Relaxed structures from a DFT study of gaseous PCl2(NEtMe); name: dichloro(ethylmethylamino)phosphine

They can include metastable forms and fragments. An ion may have rearranged or come apart. Learned potentials proposed many of the starting structures.

The neutral form of PCl2(NEtMe) (3 C, 2 Cl, 8 H, 1 N and 1 P atoms, singlet), relaxed in ωB97X-D3(BJ):
15
pbc="F F F"
P -0.514 1.077 -1.678
Cl -2.425 1.857 -1.73
Cl -0.931 -0.673 -2.737
C 1.691 -0.712 0.417
C 0.927 0.607 0.491
N -0.409 0.559 -0.113
C -1.384 -0.31 0.528
H 2.692 -0.597 0.862
H 1.811 -1.035 -0.629
H 1.173 -1.514 0.964
H 0.811 0.93 1.541
H 1.495 1.4 -0.022
H -1.381 -0.124 1.614
H -2.387 -0.09 0.142
H -1.169 -1.377 0.347

The cation of PCl2(NEtMe) (3 C, 2 Cl, 8 H, 1 N and 1 P atoms, charge +1, doublet), relaxed in ωB97X-D3(BJ):
15
pbc="F F F"
P 1.549 0.667 -0.944
Cl 1.283 2.619 -0.829
Cl 2.047 0.218 -2.806
C -0.315 0.381 1.823
C -0.824 0.52 0.392
N 0.11 -0.051 -0.61
C -0.078 -1.474 -0.933
H 0.6 0.973 1.982
H -0.106 -0.669 2.077
H -1.081 0.752 2.52
H -1.002 1.571 0.126
H -1.769 -0.024 0.249
H -1.003 -1.566 -1.522
H -0.171 -2.055 -0.004
H 0.762 -1.86 -1.522

The anion of PCl2(NEtMe) (3 C, 2 Cl, 8 H, 1 N and 1 P atoms, charge -1, doublet), relaxed in ωB97X-D3(BJ):
15
pbc="F F F"
P -0.113 -0.854 -1.945
Cl 2.182 -1.019 -2.506
Cl -2.439 -1.376 -1.099
C 0.134 -0.741 1.563
C 0.941 -0.066 0.451
N 0.157 0.269 -0.729
C -0.77 1.373 -0.577
H 0.794 -1.008 2.407
H -0.351 -1.652 1.182
H -0.662 -0.084 1.948
H 1.409 0.864 0.828
H 1.761 -0.722 0.124
H -0.222 2.273 -0.236
H -1.239 1.594 -1.546
H -1.583 1.149 0.135

The neutral form of PCl(NEtMe) (3 C, 1 Cl, 8 H, 1 N and 1 P atoms, doublet), relaxed in ωB97X-D3(BJ):
14
pbc="F F F"
P -1.334 -0.622 -1.752
Cl -3.008 -0.93 -0.549
C 1.063 -0.999 0.853
C 1.002 -0.234 -0.467
N -0.332 0.286 -0.78
C -0.816 1.372 0.059
H 2.078 -1.393 1.023
H 0.359 -1.846 0.839
H 0.806 -0.354 1.708
H 1.708 0.615 -0.458
H 1.307 -0.894 -1.295
H -0.032 2.14 0.155
H -1.7 1.832 -0.404
H -1.101 1.027 1.067

The cation of PCl(NEtMe) (3 C, 1 Cl, 8 H, 1 N and 1 P atoms, charge +1, singlet), relaxed in ωB97X-D3(BJ):
14
pbc="F F F"
P 0.776 -0.821 1.949
Cl 1.721 -2.322 1.09
C -0.611 -0.779 -1.355
C 0.549 -0.03 -0.711
N 0.339 0.139 0.75
C -0.419 1.351 1.145
H -0.435 -0.846 -2.439
H -1.568 -0.26 -1.202
H -0.695 -1.802 -0.96
H 1.5 -0.557 -0.859
H 0.657 0.984 -1.123
H -1.39 1.344 0.632
H 0.157 2.238 0.851
H -0.583 1.362 2.233

The anion of PCl(NEtMe) (3 C, 1 Cl, 8 H, 1 N and 1 P atoms, charge -1, singlet), relaxed in ωB97X-D3(BJ):
14
pbc="F F F"
P -1.459 -0.42 -1.806
Cl -2.519 -1.66 -0.21
C 0.908 -1.014 0.823
C 0.953 -0.206 -0.479
N -0.307 0.415 -0.866
C -0.723 1.488 0.02
H 1.89 -1.481 1.023
H 0.143 -1.8 0.748
H 0.657 -0.379 1.689
H 1.732 0.583 -0.393
H 1.246 -0.872 -1.305
H 0.118 2.185 0.217
H -1.544 2.041 -0.458
H -1.095 1.12 0.997
